Relaxed structures: LaAuSi

In LaAuSi, every La atom was replaced by Sr or Lu. Each began in the structure of LaAuSi, and the atoms and the lattice relaxed within its symmetry.

LaAuSi (P63/mmc), relaxed in TM (VASP):
{"group": "P6_3/mmc", "cell": {"a": 4.363, "c": 8.259}, "sites": [["Au", "2c", "1/3", "2/3", 0.25], ["La", "2a", 0, 0, 0], ["Si", "2d", "1/3", "2/3", 0.75]]}

LaAuSi (P63/mmc), relaxed in WC (SIESTA):
{"group": "P6_3/mmc", "cell": {"a": 4.363, "c": 8.301}, "sites": [["Au", "2c", "1/3", "2/3", 0.25], ["La", "2a", 0, 0, 0], ["Si", "2d", "1/3", "2/3", 0.75]]}

SrAuSi (P63/mmc), relaxed in TM (VASP):
{"group": "P6_3/mmc", "cell": {"a": 4.257, "c": 9.184}, "sites": [["Au", "2c", "1/3", "2/3", 0.25], ["Si", "2d", "1/3", "2/3", 0.75], ["Sr", "2a", 0, 0, 0]]}

SrAuSi (P63/mmc), relaxed in WC (SIESTA):
{"group": "P6_3/mmc", "cell": {"a": 4.282, "c": 9.072}, "sites": [["Au", "2c", "1/3", "2/3", 0.25], ["Si", "2d", "1/3", "2/3", 0.75], ["Sr", "2a", 0, 0, 0]]}

LuAuSi (P63/mmc), unstable to distortion according to a learned potential, relaxed in PBEsol (our DFT code):
{"group": "P6_3/mmc", "cell": {"a": 4.212, "c": 7.457}, "sites": [["Au", "2c", "1/3", "2/3", 0.25], ["Lu", "2a", 0, 0, 0], ["Si", "2d", "1/3", "2/3", 0.75]]}

LuAuSi (P63/mmc), unstable to distortion according to a learned potential, relaxed in TM (VASP):
{"group": "P6_3/mmc", "cell": {"a": 4.217, "c": 7.411}, "sites": [["Au", "2c", "1/3", "2/3", 0.25], ["Lu", "2a", 0, 0, 0], ["Si", "2d", "1/3", "2/3", 0.75]]}

LuAuSi (P63/mmc), unstable to distortion according to a learned potential, relaxed in WC (SIESTA):
{"group": "P6_3/mmc", "cell": {"a": 4.239, "c": 7.431}, "sites": [["Au", "2c", "1/3", "2/3", 0.25], ["Lu", "2a", 0, 0, 0], ["Si", "2d", "1/3", "2/3", 0.75]]}

LuAuSi (P63/mmc), held on the lattice of LaAuSi, relaxed in r2SCAN (our DFT code):
{"group": "P6_3/mmc", "cell": {"a": 4.371, "c": 8.486}, "sites": [["Au", "2c", "1/3", "2/3", 0.25], ["Lu", "2a", 0, 0, 0], ["Si", "2d", "1/3", "2/3", 0.75]]}

LuAuSi (P63/mmc), held on the lattice of LaAuSi, relaxed in PBEsol (our DFT code):
{"group": "P6_3/mmc", "cell": {"a": 4.34, "c": 8.315}, "sites": [["Au", "2c", "1/3", "2/3", 0.25], ["Lu", "2a", 0, 0, 0], ["Si", "2d", "1/3", "2/3", 0.75]]}

LuAuSi (P63/mmc), held on the lattice of LaAuSi, relaxed in TM (VASP):
{"group": "P6_3/mmc", "cell": {"a": 4.363, "c": 8.259}, "sites": [["Au", "2c", "1/3", "2/3", 0.25], ["Lu", "2a", 0, 0, 0], ["Si", "2d", "1/3", "2/3", 0.75]]}

LuAuSi (P63/mmc), held on the lattice of LaAuSi, relaxed in WC (SIESTA):
{"group": "P6_3/mmc", "cell": {"a": 4.363, "c": 8.3}, "sites": [["Au", "2c", "1/3", "2/3", 0.25], ["Lu", "2a", 0, 0, 0], ["Si", "2d", "1/3", "2/3", 0.75]]}
